Relaxed structures from a DFT study of an adlayer of SiH on Si-terminated ZrSi2(021) (axes c < a < b)

They can include metastable forms and reference structures, such as a clean host or a free molecule. Learned potentials proposed many of the starting structures, and made any amorphous part.

A slab (HSi37Zr18), relaxed in rev-vdW-DF2 with the first 30 atoms held:
56
Lattice="9.9472 0 0 -3.7619 9.2084 0 0 0 25" pbc="T T F"
Si 2.498 0.55 6
Si 4.559 3.619 6
Si 6.621 6.689 6
Si 7.399 1.712 6.352
Si -0.487 4.781 6.352
Si 1.575 7.851 6.352
Zr 9.669 0.187 7.045
Zr 1.783 3.256 7.045
Zr 3.845 6.326 7.045
Zr 4.782 1.242 7.301
Zr 6.844 4.311 7.301
Zr -1.041 7.381 7.301
Si -0.833 2.787 7.994
Si 1.229 5.856 7.994
Si 3.291 8.926 7.994
Si 2.007 0.879 8.345
Si 4.068 3.949 8.345
Si 6.13 7.018 8.345
Si 5.917 2.707 9.291
Si -1.969 5.777 9.291
Si 0.093 8.846 9.291
Si 8.756 0.8 9.642
Si 0.871 3.869 9.642
Si 2.932 6.939 9.642
Zr 3.141 2.345 10.335
Zr 5.202 5.414 10.335
Zr -2.683 8.484 10.335
Zr 6.14 0.33 10.591
Zr 8.202 3.4 10.591
Zr 0.316 6.469 10.591
Si 0.512 1.881 11.271
Si 2.576 4.954 11.271
Si 4.642 8.018 11.296
Si 5.389 3.053 11.654
Si -2.494 6.128 11.671
Si -0.427 9.204 11.654
Si 7.212 1.833 12.584
Si -0.686 4.915 12.645
Si 1.392 7.977 12.584
Si 2.245 2.947 12.974
Si 4.302 5.986 12.975
Si -3.553 9.1 12.975
Zr 4.539 1.406 13.646
Zr 6.586 4.445 13.649
Zr -1.262 7.568 13.646
Zr -0.401 2.475 13.853
Zr 1.681 5.573 13.854
Zr 3.699 8.65 13.851
Si 1.826 1.04 14.507
Si 3.851 4.055 14.508
Si 5.877 7.188 14.467
Si 7.028 1.962 14.926
Si 1.202 8.099 14.926
Si -0.809 4.996 15.017
Si 7.356 6.202 15.846
H 7.266 6.265 17.337

A slab (HSi37Zr18), relaxed in rev-vdW-DF2 with the first 30 atoms held:
56
Lattice="9.9472 0 0 -3.7619 9.2084 0 0 0 25" pbc="T T F"
Si 2.498 0.55 6
Si 4.559 3.619 6
Si 6.621 6.689 6
Si 7.399 1.712 6.352
Si -0.487 4.781 6.352
Si 1.575 7.851 6.352
Zr 9.669 0.187 7.045
Zr 1.783 3.256 7.045
Zr 3.845 6.326 7.045
Zr 4.782 1.242 7.301
Zr 6.844 4.311 7.301
Zr -1.041 7.381 7.301
Si -0.833 2.787 7.994
Si 1.229 5.856 7.994
Si 3.291 8.926 7.994
Si 2.007 0.879 8.345
Si 4.068 3.949 8.345
Si 6.13 7.018 8.345
Si 5.917 2.707 9.291
Si -1.969 5.777 9.291
Si 0.093 8.846 9.291
Si 8.756 0.8 9.642
Si 0.871 3.869 9.642
Si 2.932 6.939 9.642
Zr 3.141 2.345 10.335
Zr 5.202 5.414 10.335
Zr -2.683 8.484 10.335
Zr 6.14 0.33 10.591
Zr 8.202 3.4 10.591
Zr 0.316 6.469 10.591
Si 0.504 1.884 11.261
Si 2.57 4.96 11.261
Si 4.633 8.024 11.288
Si 5.423 3.042 11.653
Si -2.483 6.122 11.671
Si -0.404 9.177 11.653
Si 7.238 1.831 12.611
Si -0.65 4.891 12.61
Si 1.404 7.954 12.611
Si 2.271 2.929 12.834
Si 4.316 6.034 13.04
Si -3.592 9.07 13.04
Zr 4.565 1.388 13.64
Zr 6.625 4.466 13.663
Zr -1.267 7.525 13.663
Zr -0.338 2.524 13.843
Zr 1.659 5.497 13.842
Zr 3.729 8.631 13.881
Si 1.917 1.006 14.456
Si 3.917 3.984 14.456
Si 5.948 7.14 14.559
Si 7.054 1.958 14.953
Si -0.916 5.07 14.963
Si 1.216 8.077 14.953
Si 1.96 3.138 15.591
H 1.895 3.182 17.096

A slab (H4Si40Zr18), relaxed in rev-vdW-DF2 with the first 30 atoms held:
62
Lattice="9.9472 0 0 -3.7619 9.2084 0 0 0 25" pbc="T T F"
Si 2.498 0.55 6
Si 4.559 3.619 6
Si 6.621 6.689 6
Si 7.399 1.712 6.352
Si -0.487 4.781 6.352
Si 1.575 7.851 6.352
Zr 9.669 0.187 7.045
Zr 1.783 3.256 7.045
Zr 3.845 6.326 7.045
Zr 4.782 1.242 7.301
Zr 6.844 4.311 7.301
Zr -1.041 7.381 7.301
Si -0.833 2.787 7.994
Si 1.229 5.856 7.994
Si 3.291 8.926 7.994
Si 2.007 0.879 8.345
Si 4.068 3.949 8.345
Si 6.13 7.018 8.345
Si 5.917 2.707 9.291
Si -1.969 5.777 9.291
Si 0.093 8.846 9.291
Si 8.756 0.8 9.642
Si 0.871 3.869 9.642
Si 2.932 6.939 9.642
Zr 3.141 2.345 10.335
Zr 5.202 5.414 10.335
Zr -2.683 8.484 10.335
Zr 6.14 0.33 10.591
Zr 8.202 3.4 10.591
Zr 0.316 6.469 10.591
Si 0.508 1.889 11.25
Si 2.564 4.956 11.254
Si 4.641 8.025 11.281
Si 5.421 3.04 11.628
Si -2.481 6.112 11.656
Si -0.412 9.195 11.658
Si 7.216 1.832 12.593
Si -0.646 4.882 12.611
Si 1.416 7.964 12.614
Si 2.258 2.967 12.964
Si 4.306 6 12.967
Si -3.567 9.116 12.961
Zr 4.561 1.396 13.641
Zr 6.609 4.448 13.632
Zr -1.316 7.573 13.606
Zr -0.39 2.473 13.827
Zr 1.657 5.572 13.845
Zr 3.735 8.652 13.866
Si 3.997 3.978 14.405
Si 5.934 7.21 14.423
Si 1.849 1.019 14.45
Si 7.035 1.968 14.944
Si -0.867 5.151 14.969
Si 1.021 8.172 14.982
Si 7.162 6.026 15.903
Si 0.704 3.66 16.037
Si 2.909 7.186 16.019
Si 2.839 4.742 16.244
H 0.067 3.937 17.383
H 7.264 6.35 17.361
H 2.495 7.56 17.421
H 3.381 4.518 17.62

A slab (H4Si40Zr18), relaxed in rev-vdW-DF2 with the first 30 atoms held:
62
Lattice="9.9472 0 0 -3.7619 9.2084 0 0 0 25" pbc="T T F"
Si 2.498 0.55 6
Si 4.559 3.619 6
Si 6.621 6.689 6
Si 7.399 1.712 6.352
Si -0.487 4.781 6.352
Si 1.575 7.851 6.352
Zr 9.669 0.187 7.045
Zr 1.783 3.256 7.045
Zr 3.845 6.326 7.045
Zr 4.782 1.242 7.301
Zr 6.844 4.311 7.301
Zr -1.041 7.381 7.301
Si -0.833 2.787 7.994
Si 1.229 5.856 7.994
Si 3.291 8.926 7.994
Si 2.007 0.879 8.345
Si 4.068 3.949 8.345
Si 6.13 7.018 8.345
Si 5.917 2.707 9.291
Si -1.969 5.777 9.291
Si 0.093 8.846 9.291
Si 8.756 0.8 9.642
Si 0.871 3.869 9.642
Si 2.932 6.939 9.642
Zr 3.141 2.345 10.335
Zr 5.202 5.414 10.335
Zr -2.683 8.484 10.335
Zr 6.14 0.33 10.591
Zr 8.202 3.4 10.591
Zr 0.316 6.469 10.591
Si 2.567 4.955 11.249
Si 0.506 1.891 11.254
Si 4.635 8.016 11.281
Si -0.403 9.179 11.628
Si 5.404 3.043 11.658
Si -2.473 6.123 11.656
Si 7.233 1.817 12.614
Si -0.64 4.891 12.612
Si 1.394 7.975 12.592
Si 2.23 2.927 12.964
Si 4.283 5.995 12.962
Si -3.564 9.092 12.967
Zr 4.555 1.389 13.641
Zr 6.562 4.495 13.607
Zr -1.257 7.546 13.631
Zr -0.409 2.497 13.846
Zr 1.687 5.565 13.827
Zr 3.711 8.619 13.865
Si 1.952 0.934 14.404
Si 3.879 4.042 14.45
Si 5.877 7.129 14.425
Si 1.199 8.09 14.943
Si 6.89 2.103 14.982
Si -0.974 4.993 14.97
Si -2.508 6.438 15.901
Si 8.519 0.729 16.019
Si 1 4.104 16.036
Si 0.805 1.717 16.244
H 8.011 0.967 17.421
H 0.516 4.587 17.387
H 7.191 6.24 17.364
H 1.222 1.298 17.618

A slab (H4Si40Zr18), relaxed in rev-vdW-DF2 with the first 30 atoms held:
62
Lattice="9.9472 0 0 -3.7619 9.2084 0 0 0 25" pbc="T T F"
Si 2.498 0.55 6
Si 4.559 3.619 6
Si 6.621 6.689 6
Si 7.399 1.712 6.352
Si -0.487 4.781 6.352
Si 1.575 7.851 6.352
Zr 9.669 0.187 7.045
Zr 1.783 3.256 7.045
Zr 3.845 6.326 7.045
Zr 4.782 1.242 7.301
Zr 6.844 4.311 7.301
Zr -1.041 7.381 7.301
Si -0.833 2.787 7.994
Si 1.229 5.856 7.994
Si 3.291 8.926 7.994
Si 2.007 0.879 8.345
Si 4.068 3.949 8.345
Si 6.13 7.018 8.345
Si 5.917 2.707 9.291
Si -1.969 5.777 9.291
Si 0.093 8.846 9.291
Si 8.756 0.8 9.642
Si 0.871 3.869 9.642
Si 2.932 6.939 9.642
Zr 3.141 2.345 10.335
Zr 5.202 5.414 10.335
Zr -2.683 8.484 10.335
Zr 6.14 0.33 10.591
Zr 8.202 3.4 10.591
Zr 0.316 6.469 10.591
Si 0.51 1.89 11.253
Si 2.573 4.953 11.265
Si 4.627 8.022 11.253
Si -2.502 6.14 11.649
Si -0.444 9.202 11.647
Si 5.408 3.049 11.658
Si 7.229 1.824 12.635
Si -0.694 4.931 12.597
Si 1.359 7.986 12.597
Si -3.573 9.08 12.882
Si 2.266 2.942 12.96
Si 4.318 5.999 12.958
Zr 4.528 1.407 13.642
Zr 6.594 4.484 13.644
Zr -1.302 7.558 13.664
Zr -0.385 2.501 13.823
Zr 1.635 5.582 13.805
Zr 3.725 8.62 13.826
Si 1.747 1.034 14.45
Si 5.889 7.197 14.449
Si 3.783 4.144 14.478
Si 7.036 1.959 15.04
Si -0.789 4.979 14.981
Si 1.276 8.054 14.98
Si 3.256 0.058 15.824
Si 8.877 0.725 15.76
Si 7.37 6.182 15.825
Si 5.247 3.14 15.857
H 3.137 0.083 17.314
H 8.887 0.718 17.262
H 5.134 3.221 17.343
H 7.301 6.281 17.314

A slab (H6Si42Zr18), relaxed in rev-vdW-DF2 with the first 30 atoms held:
66
Lattice="9.9472 0 0 -3.7619 9.2084 0 0 0 25" pbc="T T F"
Si 2.498 0.55 6
Si 4.559 3.619 6
Si 6.621 6.689 6
Si 7.399 1.712 6.352
Si -0.487 4.781 6.352
Si 1.575 7.851 6.352
Zr 9.669 0.187 7.045
Zr 1.783 3.256 7.045
Zr 3.845 6.326 7.045
Zr 4.782 1.242 7.301
Zr 6.844 4.311 7.301
Zr -1.041 7.381 7.301
Si -0.833 2.787 7.994
Si 1.229 5.856 7.994
Si 3.291 8.926 7.994
Si 2.007 0.879 8.345
Si 4.068 3.949 8.345
Si 6.13 7.018 8.345
Si 5.917 2.707 9.291
Si -1.969 5.777 9.291
Si 0.093 8.846 9.291
Si 8.756 0.8 9.642
Si 0.871 3.869 9.642
Si 2.932 6.939 9.642
Zr 3.141 2.345 10.335
Zr 5.202 5.414 10.335
Zr -2.683 8.484 10.335
Zr 6.14 0.33 10.591
Zr 8.202 3.4 10.591
Zr 0.316 6.469 10.591
Si 0.504 1.897 11.257
Si 2.562 4.957 11.259
Si 4.637 8.02 11.274
Si 5.438 3.03 11.632
Si -2.467 6.11 11.628
Si -0.388 9.167 11.633
Si 7.258 1.81 12.617
Si -0.621 4.872 12.575
Si 1.429 7.946 12.619
Si -3.561 9.136 12.945
Si 2.248 2.949 12.997
Si 4.283 5.992 12.957
Zr 4.567 1.39 13.61
Zr 6.597 4.494 13.576
Zr -1.317 7.537 13.578
Zr 1.643 5.569 13.848
Zr -0.407 2.525 13.851
Zr 3.745 8.622 13.864
Si 1.943 0.939 14.402
Si 3.991 3.985 14.404
Si 5.95 7.175 14.374
Si -0.966 5.136 14.91
Si 6.868 2.112 14.985
Si 1.003 8.197 14.988
Si 7.17 6.104 15.915
Si 8.453 0.687 16.041
Si 2.92 7.264 16.04
Si 0.705 3.978 16.2
Si 0.743 1.568 16.259
Si 2.95 4.856 16.258
H 7.931 0.928 17.436
H 7.169 6.232 17.412
H 2.503 7.651 17.438
H 0.04 4.425 17.477
H 1.228 1.274 17.644
H 3.409 4.535 17.647

A slab (H6Si42Zr18), relaxed in rev-vdW-DF2 with the first 30 atoms held:
66
Lattice="9.9472 0 0 -3.7619 9.2084 0 0 0 25" pbc="T T F"
Si 2.498 0.55 6
Si 4.559 3.619 6
Si 6.621 6.689 6
Si 7.399 1.712 6.352
Si -0.487 4.781 6.352
Si 1.575 7.851 6.352
Zr 9.669 0.187 7.045
Zr 1.783 3.256 7.045
Zr 3.845 6.326 7.045
Zr 4.782 1.242 7.301
Zr 6.844 4.311 7.301
Zr -1.041 7.381 7.301
Si -0.833 2.787 7.994
Si 1.229 5.856 7.994
Si 3.291 8.926 7.994
Si 2.007 0.879 8.345
Si 4.068 3.949 8.345
Si 6.13 7.018 8.345
Si 5.917 2.707 9.291
Si -1.969 5.777 9.291
Si 0.093 8.846 9.291
Si 8.756 0.8 9.642
Si 0.871 3.869 9.642
Si 2.932 6.939 9.642
Zr 3.141 2.345 10.335
Zr 5.202 5.414 10.335
Zr -2.683 8.484 10.335
Zr 6.14 0.33 10.591
Zr 8.202 3.4 10.591
Zr 0.316 6.469 10.591
Si 0.502 1.89 11.248
Si 2.563 4.946 11.268
Si 4.637 8.035 11.268
Si 5.402 3.048 11.642
Si -2.478 6.124 11.642
Si -0.396 9.175 11.636
Si 7.233 1.82 12.597
Si -0.65 4.893 12.597
Si 1.409 7.962 12.654
Si 4.279 6.034 12.877
Si 2.233 2.913 12.978
Si -3.552 9.11 12.977
Zr 4.536 1.407 13.608
Zr 6.545 4.513 13.612
Zr -1.287 7.547 13.608
Zr -0.422 2.511 13.841
Zr 1.664 5.554 13.873
Zr 3.735 8.637 13.873
Si 1.916 0.941 14.435
Si 3.866 4.133 14.386
Si 5.884 7.136 14.386
Si 6.986 2.08 14.949
Si -0.982 5.026 14.949
Si 1.022 8.223 15.06
Si 2.843 6.999 15.847
Si 5.092 2.998 15.894
Si -2.552 6.426 15.894
Si 8.504 0.646 16.09
Si 0.919 4.162 16.091
Si 0.747 1.727 16.26
H 5.254 3.339 17.345
H 7.143 6.151 17.345
H 2.884 6.971 17.348
H 7.907 1.057 17.421
H 0.309 4.56 17.42
H 1.231 1.398 17.639

A slab (H8Si44Zr18), relaxed in rev-vdW-DF2 with the first 30 atoms held:
70
Lattice="9.9472 0 0 -3.7619 9.2084 0 0 0 25" pbc="T T F"
Si 2.498 0.55 6
Si 4.559 3.619 6
Si 6.621 6.689 6
Si 7.399 1.712 6.352
Si -0.487 4.781 6.352
Si 1.575 7.851 6.352
Zr 9.669 0.187 7.045
Zr 1.783 3.256 7.045
Zr 3.845 6.326 7.045
Zr 4.782 1.242 7.301
Zr 6.844 4.311 7.301
Zr -1.041 7.381 7.301
Si -0.833 2.787 7.994
Si 1.229 5.856 7.994
Si 3.291 8.926 7.994
Si 2.007 0.879 8.345
Si 4.068 3.949 8.345
Si 6.13 7.018 8.345
Si 5.917 2.707 9.291
Si -1.969 5.777 9.291
Si 0.093 8.846 9.291
Si 8.756 0.8 9.642
Si 0.871 3.869 9.642
Si 2.932 6.939 9.642
Zr 3.141 2.345 10.335
Zr 5.202 5.414 10.335
Zr -2.683 8.484 10.335
Zr 6.14 0.33 10.591
Zr 8.202 3.4 10.591
Zr 0.316 6.469 10.591
Si 0.503 1.904 11.266
Si 2.565 4.952 11.294
Si 4.635 8.021 11.259
Si 5.446 3.013 11.615
Si -2.444 6.095 11.61
Si -0.375 9.155 11.612
Si 7.271 1.797 12.594
Si -0.609 4.897 12.631
Si 1.437 7.922 12.627
Si 2.186 2.911 12.954
Si 4.287 6.017 12.974
Si -3.572 9.12 12.981
Zr 6.569 4.476 13.544
Zr -1.29 7.535 13.543
Zr 4.546 1.38 13.58
Zr 3.739 8.636 13.846
Zr -0.421 2.537 13.893
Zr 1.671 5.538 13.942
Si 1.962 0.904 14.444
Si 4 3.952 14.414
Si 5.991 7.139 14.394
Si 6.836 2.105 14.941
Si -1.178 5.098 15.03
Si 0.941 8.227 14.991
Si 8.416 0.724 16.039
Si 0.674 4.027 16.113
Si 2.888 7.355 16.059
Si 5.726 4.649 16.161
Si 0.735 1.598 16.263
Si 3.09 4.991 16.3
Si -1.353 7.122 16.274
Si 6.293 6.858 16.7
H 5.747 3.591 17.238
H 7.911 0.969 17.439
H -0.382 7.098 17.425
H 0.239 4.378 17.505
H 2.485 7.719 17.465
H 1.182 1.346 17.668
H 2.979 4.434 17.688
H 5.559 7.662 17.741

A slab (H8Si44Zr18), relaxed in rev-vdW-DF2 with the first 30 atoms held:
70
Lattice="9.9472 0 0 -3.7619 9.2084 0 0 0 25" pbc="T T F"
Si 2.498 0.55 6
Si 4.559 3.619 6
Si 6.621 6.689 6
Si 7.399 1.712 6.352
Si -0.487 4.781 6.352
Si 1.575 7.851 6.352
Zr 9.669 0.187 7.045
Zr 1.783 3.256 7.045
Zr 3.845 6.326 7.045
Zr 4.782 1.242 7.301
Zr 6.844 4.311 7.301
Zr -1.041 7.381 7.301
Si -0.833 2.787 7.994
Si 1.229 5.856 7.994
Si 3.291 8.926 7.994
Si 2.007 0.879 8.345
Si 4.068 3.949 8.345
Si 6.13 7.018 8.345
Si 5.917 2.707 9.291
Si -1.969 5.777 9.291
Si 0.093 8.846 9.291
Si 8.756 0.8 9.642
Si 0.871 3.869 9.642
Si 2.932 6.939 9.642
Zr 3.141 2.345 10.335
Zr 5.202 5.414 10.335
Zr -2.683 8.484 10.335
Zr 6.14 0.33 10.591
Zr 8.202 3.4 10.591
Zr 0.316 6.469 10.591
Si 0.503 1.902 11.282
Si 2.559 4.956 11.301
Si 4.631 8.016 11.26
Si 5.447 3.01 11.596
Si -2.436 6.091 11.605
Si -0.39 9.153 11.614
Si 7.265 1.812 12.637
Si 1.422 7.933 12.614
Si -0.612 4.88 12.683
Si 4.255 6.04 12.905
Si -3.629 9.105 12.889
Si 2.198 2.975 12.954
Zr 6.537 4.495 13.516
Zr 4.51 1.408 13.56
Zr -1.355 7.513 13.575
Zr 3.723 8.656 13.859
Zr -0.403 2.471 13.989
Zr 1.701 5.601 14.002
Si 1.916 0.887 14.359
Si 5.964 7.168 14.375
Si 3.961 3.975 14.461
Si 6.745 2.176 15.001
Si 0.92 8.242 14.965
Si -1.287 5.157 15.091
Si 8.368 0.848 15.964
Si 3.555 2.05 16.015
Si 0.646 4.313 16.124
Si 2.866 7.548 16.111
Si 5.961 5.112 16.178
Si -2.472 6.978 16.205
Si 1.143 1.981 16.299
Si 3.503 5.27 16.378
H 6.217 4.106 17.28
H 4.153 1.756 17.368
H -2.224 7.874 17.401
H 8.266 0.931 17.458
H 2.436 7.843 17.525
H 0.903 1.287 17.606
H 0.309 4.586 17.566
H 3.059 4.623 17.659

A slab (H8Si44Zr18), relaxed in rev-vdW-DF2 with the first 30 atoms held:
70
Lattice="9.9472 0 0 -3.7619 9.2084 0 0 0 25" pbc="T T F"
Si 2.498 0.55 6
Si 4.559 3.619 6
Si 6.621 6.689 6
Si 7.399 1.712 6.352
Si -0.487 4.781 6.352
Si 1.575 7.851 6.352
Zr 9.669 0.187 7.045
Zr 1.783 3.256 7.045
Zr 3.845 6.326 7.045
Zr 4.782 1.242 7.301
Zr 6.844 4.311 7.301
Zr -1.041 7.381 7.301
Si -0.833 2.787 7.994
Si 1.229 5.856 7.994
Si 3.291 8.926 7.994
Si 2.007 0.879 8.345
Si 4.068 3.949 8.345
Si 6.13 7.018 8.345
Si 5.917 2.707 9.291
Si -1.969 5.777 9.291
Si 0.093 8.846 9.291
Si 8.756 0.8 9.642
Si 0.871 3.869 9.642
Si 2.932 6.939 9.642
Zr 3.141 2.345 10.335
Zr 5.202 5.414 10.335
Zr -2.683 8.484 10.335
Zr 6.14 0.33 10.591
Zr 8.202 3.4 10.591
Zr 0.316 6.469 10.591
Si 0.5 1.895 11.254
Si 2.559 4.948 11.275
Si 4.635 8.024 11.267
Si 5.448 3.027 11.628
Si -2.47 6.075 11.62
Si -0.374 9.173 11.598
Si -0.627 4.855 12.584
Si 1.463 7.955 12.606
Si 7.249 1.819 12.662
Si 4.278 6.034 12.941
Si -3.564 9.16 12.888
Si 2.243 2.959 12.958
Zr -1.303 7.567 13.5
Zr 4.545 1.397 13.583
Zr 6.597 4.484 13.663
Zr -0.353 2.523 13.873
Zr 1.608 5.604 13.882
Zr 3.764 8.615 13.918
Si 1.942 0.915 14.423
Si 3.934 4.06 14.417
Si 6.021 7.109 14.398
Si -1.046 5.243 14.98
Si 0.918 8.247 14.953
Si 7.222 1.938 15.061
Si 5.174 2.613 15.859
Si 0.525 3.903 16.131
Si 2.732 7.287 16.07
Si -2.008 7.858 16.069
Si 0.521 1.284 16.245
Si 5.229 8.584 16.221
Si 2.737 4.865 16.285
Si 6.891 5.723 16.25
H 5.094 2.972 17.307
H -1.323 8.335 17.325
H 1.25 1.5 17.545
H -0.026 4.217 17.497
H 6.251 5.206 17.522
H 2.318 7.639 17.475
H 5.149 7.88 17.558
H 3.248 4.599 17.663

A slab (H10Si46Zr18), relaxed in rev-vdW-DF2 with the first 30 atoms held:
74
Lattice="9.9472 0 0 -3.7619 9.2084 0 0 0 25" pbc="T T F"
Si 2.498 0.55 6
Si 4.559 3.619 6
Si 6.621 6.689 6
Si 7.399 1.712 6.352
Si -0.487 4.781 6.352
Si 1.575 7.851 6.352
Zr 9.669 0.187 7.045
Zr 1.783 3.256 7.045
Zr 3.845 6.326 7.045
Zr 4.782 1.242 7.301
Zr 6.844 4.311 7.301
Zr -1.041 7.381 7.301
Si -0.833 2.787 7.994
Si 1.229 5.856 7.994
Si 3.291 8.926 7.994
Si 2.007 0.879 8.345
Si 4.068 3.949 8.345
Si 6.13 7.018 8.345
Si 5.917 2.707 9.291
Si -1.969 5.777 9.291
Si 0.093 8.846 9.291
Si 8.756 0.8 9.642
Si 0.871 3.869 9.642
Si 2.932 6.939 9.642
Zr 3.141 2.345 10.335
Zr 5.202 5.414 10.335
Zr -2.683 8.484 10.335
Zr 6.14 0.33 10.591
Zr 8.202 3.4 10.591
Zr 0.316 6.469 10.591
Si 2.579 4.953 11.246
Si 0.515 1.903 11.274
Si 4.619 8.019 11.28
Si 5.449 3.044 11.634
Si -2.45 6.087 11.629
Si -0.386 9.164 11.62
Si -0.632 4.83 12.584
Si 1.446 7.938 12.588
Si 7.272 1.819 12.653
Si 2.208 2.945 12.913
Si 4.268 6.005 12.932
Si -3.622 9.123 12.917
Zr 4.505 1.444 13.567
Zr -1.307 7.554 13.577
Zr 6.556 4.496 13.65
Zr 1.664 5.557 13.825
Zr 3.701 8.643 13.948
Zr -0.346 2.495 13.959
Si 1.918 0.898 14.34
Si 6.053 7.139 14.325
Si 3.939 4.054 14.489
Si -0.963 5.079 14.942
Si 6.711 2.098 15.009
Si 1.128 8.217 14.987
Si 8.501 1.066 16.025
Si 2.736 6.679 15.956
Si 0.999 4.276 16.051
Si 3.712 1.754 16.243
Si 1.279 1.988 16.348
Si 5.129 5.197 16.252
Si -1.97 7.71 16.337
Si 4.826 7.665 16.252
Si 7.474 5.409 16.699
H -3.005 8.608 16.968
Si 0.039 8.708 17.012
H 4.388 2.535 17.344
H 0.572 4.695 17.435
H 2.34 6.794 17.406
H 8.18 1.248 17.48
H 4.719 4.635 17.591
H 0.829 1.502 17.692
H 5.009 7.826 17.731
H 7.845 4.551 17.882
H 0.694 8.444 18.343

A slab (H10Si46Zr18), relaxed in rev-vdW-DF2 with the first 30 atoms held:
74
Lattice="9.9472 0 0 -3.7619 9.2084 0 0 0 25" pbc="T T F"
Si 2.498 0.55 6
Si 4.559 3.619 6
Si 6.621 6.689 6
Si 7.399 1.712 6.352
Si -0.487 4.781 6.352
Si 1.575 7.851 6.352
Zr 9.669 0.187 7.045
Zr 1.783 3.256 7.045
Zr 3.845 6.326 7.045
Zr 4.782 1.242 7.301
Zr 6.844 4.311 7.301
Zr -1.041 7.381 7.301
Si -0.833 2.787 7.994
Si 1.229 5.856 7.994
Si 3.291 8.926 7.994
Si 2.007 0.879 8.345
Si 4.068 3.949 8.345
Si 6.13 7.018 8.345
Si 5.917 2.707 9.291
Si -1.969 5.777 9.291
Si 0.093 8.846 9.291
Si 8.756 0.8 9.642
Si 0.871 3.869 9.642
Si 2.932 6.939 9.642
Zr 3.141 2.345 10.335
Zr 5.202 5.414 10.335
Zr -2.683 8.484 10.335
Zr 6.14 0.33 10.591
Zr 8.202 3.4 10.591
Zr 0.316 6.469 10.591
Si 0.503 1.894 11.275
Si 2.577 4.954 11.266
Si 4.633 8.038 11.277
Si 5.435 3.036 11.618
Si -2.433 6.087 11.62
Si -0.385 9.163 11.609
Si 7.24 1.806 12.616
Si -0.6 4.853 12.578
Si 1.445 7.944 12.586
Si -3.609 9.113 12.949
Si 2.223 2.936 12.99
Si 4.266 5.959 12.961
Zr 4.505 1.392 13.535
Zr 6.621 4.468 13.578
Zr -1.314 7.536 13.588
Zr 1.678 5.559 13.848
Zr -0.454 2.503 13.896
Zr 3.698 8.66 13.897
Si 6.012 7.075 14.353
Si 1.944 0.931 14.458
Si 3.947 4.032 14.498
Si -1.039 5.149 14.922
Si 1.069 8.192 14.925
Si 6.684 2.157 15.12
Si 0.847 4.253 16.046
Si 2.613 6.797 16.036
Si 3.942 0.78 16.207
Si 8.515 0.958 16.155
Si -2.287 7.114 16.17
Si 0.804 1.844 16.274
Si 4.809 7.765 16.266
Si 6.773 4.943 16.412
Si 4.527 4.308 16.752
H -0.71 9.194 17.11
Si 5.44 2.202 17.201
H 7.578 4.097 17.38
H 0.391 4.64 17.433
H 2.101 7.111 17.422
H -2.309 8.05 17.363
H 8.099 1.244 17.568
H 1.17 1.552 17.693
H 5.133 7.539 17.706
H 3.544 4.773 17.8
H 6.062 2.06 18.565

A slab (H10Si46Zr18), relaxed in rev-vdW-DF2 with the first 30 atoms held:
74
Lattice="9.9472 0 0 -3.7619 9.2084 0 0 0 25" pbc="T T F"
Si 2.498 0.55 6
Si 4.559 3.619 6
Si 6.621 6.689 6
Si 7.399 1.712 6.352
Si -0.487 4.781 6.352
Si 1.575 7.851 6.352
Zr 9.669 0.187 7.045
Zr 1.783 3.256 7.045
Zr 3.845 6.326 7.045
Zr 4.782 1.242 7.301
Zr 6.844 4.311 7.301
Zr -1.041 7.381 7.301
Si -0.833 2.787 7.994
Si 1.229 5.856 7.994
Si 3.291 8.926 7.994
Si 2.007 0.879 8.345
Si 4.068 3.949 8.345
Si 6.13 7.018 8.345
Si 5.917 2.707 9.291
Si -1.969 5.777 9.291
Si 0.093 8.846 9.291
Si 8.756 0.8 9.642
Si 0.871 3.869 9.642
Si 2.932 6.939 9.642
Zr 3.141 2.345 10.335
Zr 5.202 5.414 10.335
Zr -2.683 8.484 10.335
Zr 6.14 0.33 10.591
Zr 8.202 3.4 10.591
Zr 0.316 6.469 10.591
Si 2.575 4.948 11.245
Si 0.508 1.899 11.281
Si 4.618 8.012 11.276
Si 5.429 3.013 11.633
Si -2.445 6.1 11.62
Si -0.376 9.174 11.628
Si -0.617 4.868 12.588
Si 1.475 7.967 12.585
Si 7.25 1.789 12.654
Si 2.24 2.986 12.931
Si 4.294 6.052 12.912
Si -3.63 9.112 12.917
Zr 4.503 1.438 13.649
Zr 6.551 4.492 13.566
Zr -1.303 7.562 13.576
Zr 1.67 5.567 13.824
Zr -0.416 2.515 13.949
Zr 3.743 8.586 13.96
Si 1.866 0.905 14.325
Si 6.078 7.093 14.34
Si 3.921 4.027 14.489
Si 1.118 8.177 14.943
Si 6.778 2.206 15.011
Si -0.997 5.056 14.985
Si 8.412 0.943 16.027
Si 1.039 4.157 15.958
Si 2.61 6.666 16.049
Si 5.965 5.114 16.242
Si 0.92 1.849 16.253
Si 3.319 2.495 16.257
Si 4.831 7.279 16.349
Si -1.692 8.119 16.339
Si 4.009 0.245 16.703
Si -1.861 5.881 17.01
H -2.915 8.733 16.971
H 5.495 4.192 17.34
H 0.779 4.48 17.407
H 2.056 6.897 17.432
H 8.126 1.162 17.483
H 3.687 3.092 17.593
H 0.835 1.604 17.729
H 5.113 7.877 17.693
H 4.941 0.222 17.888
H -1.363 5.371 18.337
